Relaxed structures: Fm-3m KBr(100) on Fm-3m CaO(100)

1 cell of KBr(100) on 2 of CaO(100), with [01-1] along [001]; the film is strained by +3.6% and +3.6% in the plane and −0.7% along its normal. The learned potential PET-MAD placed the film on the substrate, for up to three pairs of terminations. DFT then relaxed up to 6 Å on each side of the interface, with the rest of the substrate held and the rest of the film rigid, and the same atoms of each slab alone.

The interface (6 Br, 16 Ca, 6 K and 16 O atoms), relaxed in r2SCAN+rVV10:
44
Lattice="3.3892 3.3892 0 -3.3892 3.3892 0 0 0 50.4" pbc="T T F"
Ca -1.694 5.081 7.143
Ca 1.695 5.081 7.143
O -0.001 3.386 7.174
O -0.001 6.775 7.174
O 1.694 1.694 9.519
Ca -3.388 3.388 9.509
Ca 0.001 3.388 9.509
O 1.694 5.084 9.519
O 0 0 11.901
Ca -1.695 1.695 11.901
Ca 1.695 1.695 11.901
O 0 3.389 11.901
Ca 0 0 14.297
O -1.695 1.695 14.297
O 1.695 1.695 14.297
Ca 0 3.389 14.297
O 0 0 16.694
Ca -1.695 1.695 16.694
Ca 1.695 1.695 16.694
O 0 3.389 16.694
Ca 0 0 19.09
O -1.695 1.695 19.09
O 1.695 1.695 19.09
Ca 0 3.389 19.09
O 0.003 0.006 21.496
Ca 1.696 1.697 21.469
O -0.009 3.381 21.486
Ca 1.686 5.077 21.485
O 1.715 1.715 23.762
Ca -0.022 3.367 23.793
Ca 0.008 0.012 23.887
O 1.662 5.056 23.899
Br 0.843 0.903 27.025
K 0.97 4.418 26.991
K 0.854 0.947 30.242
Br 0.851 4.333 30.252
Br 0.848 0.96 33.497
K 0.848 4.349 33.497
K 0.848 0.96 36.747
Br 0.848 4.349 36.747
Br 0.835 0.954 39.997
K 0.861 4.359 40.005
K 0.849 0.959 43.242
Br 0.849 4.344 43.245

The strained slab of Fm-3m KBr(100) alone (6 Br and 6 K atoms), relaxed in r2SCAN+rVV10:
12
Lattice="3.3892 3.3892 0 -3.3892 3.3892 0 0 0 30.24" pbc="T T F"
Br 0.838 0.971 6.99
K 0.836 4.349 7.021
K 0.849 0.978 10.23
Br 0.85 4.369 10.252
Br 0.845 0.971 13.503
K 0.845 4.36 13.503
K 0.845 0.971 16.753
Br 0.845 4.36 16.753
Br 0.833 0.965 20.003
K 0.858 4.369 20.011
K 0.846 0.969 23.247
Br 0.846 4.355 23.25
